Relaxed crystal structures

MnSnF4 (Cc), relaxed in r2SCAN:
{"group": "Cc", "cell": {"a": 7.236, "b": 11.942, "c": 5.475, "beta": 133.77}, "sites": [["Mn", "4a", 0, 0.8732, 0], ["Sn", "4a", 0.5811, 0.8675, 0.105], ["F", "4a", 0.0437, 0.0219, 0.2449], ["F", "4a", 0.7703, 0.7376, 0.5921], ["F", "4a", 0.6087, 0.1001, 0.2369], ["F", "4a", 0.4632, 0.7069, 0.8252]]}

MnCrF4 (I41md), relaxed in r2SCAN+U:
{"group": "I4_1md", "cell": {"a": 7.095, "c": 6.378}, "sites": [["Mn", "4a", 0, 0, 0], ["Cr", "4a", 0, 0, 0.5021], ["F", "8b", 0, 0.3075, 0.9913], ["F", "8b", 0, 0.32, 0.5122]]}

MnFe2F6 (P42/mnm), relaxed in r2SCAN+U:
{"group": "P4_2/mnm", "cell": {"a": 4.768, "c": 9.95}, "sites": [["Mn", "2a", 0, 0, 0], ["Fe", "4e", 0, 0, 0.3334], ["F", "4f", 0.3071, 0.3071, 0], ["F", "8j", 0.2987, 0.2987, 0.3322]]}

MnPd2F6 (P42/mnm), relaxed in r2SCAN:
{"group": "P4_2/mnm", "cell": {"a": 4.93, "c": 10.072}, "sites": [["Mn", "2a", 0, 0, 0], ["Pd", "4e", 0, 0, 0.3342], ["F", "4f", 0.2931, 0.2931, 0], ["F", "8j", 0.3116, 0.3116, 0.3434]]}

MnF4 (I41md), relaxed in r2SCAN:
{"group": "I4_1md", "cell": {"a": 6.314, "c": 5.699}, "sites": [["Mn", "4a", 0, 0, 0], ["F", "8b", 0, 0.2003, 0.8], ["F", "8b", 0, 0.2059, 0.2544]]}
